Relaxed crystal structures

AcInSi (I41md), relaxed in r2SCAN:
{"group": "I4_1md", "cell": {"a": 4.678, "c": 15.276}, "sites": [["Ac", "4a", 0, 0, 0], ["In", "4a", 0, 0, 0.4194], ["Si", "4a", 0, 0, 0.5885]]}

LaInSi (Imma), relaxed in r2SCAN:
{"group": "Imma", "cell": {"a": 4.641, "b": 4.3, "c": 15.237}, "sites": [["La", "4e", 0, 0.25, 0.8896], ["In", "4e", 0, 0.25, 0.2959], ["Si", "4e", 0, 0.25, 0.4645]]}

AcAlSi (P-6m2), relaxed in PBEsol:
{"group": "P-6m2", "cell": {"a": 4.272, "c": 4.615}, "sites": [["Ac", "1a", 0, 0, 0], ["Al", "1d", "1/3", "2/3", 0.5], ["Si", "1f", "2/3", "1/3", 0.5]]}
